Relaxed crystal structures

CaLa4Mo2O12 (P-1), relaxed in r2SCAN+U:
{"group": "P-1", "cell": {"a": 5.663, "b": 5.969, "c": 8.257, "alpha": 91.72, "beta": 92.34, "gamma": 90.51}, "sites": [["La", "2i", 0.0548, 0.5661, 0.2666], ["La", "2i", 0.4909, 0.077, 0.2746], ["Ca", "1a", 0, 0, 0], ["Mo", "1b", 0, 0, 0.5], ["Mo", "1e", 0.5, 0.5, 0], ["O", "2i", 0.1072, 0.0469, 0.7358], ["O", "2i", 0.1577, 0.2704, 0.4484], ["O", "2i", 0.233, 0.3058, 0.0782], ["O", "2i", 0.2957, 0.8343, 0.4552], ["O", "2i", 0.3236, 0.7748, 0.0904], ["O", "2i", 0.3474, 0.5466, 0.7967]]}
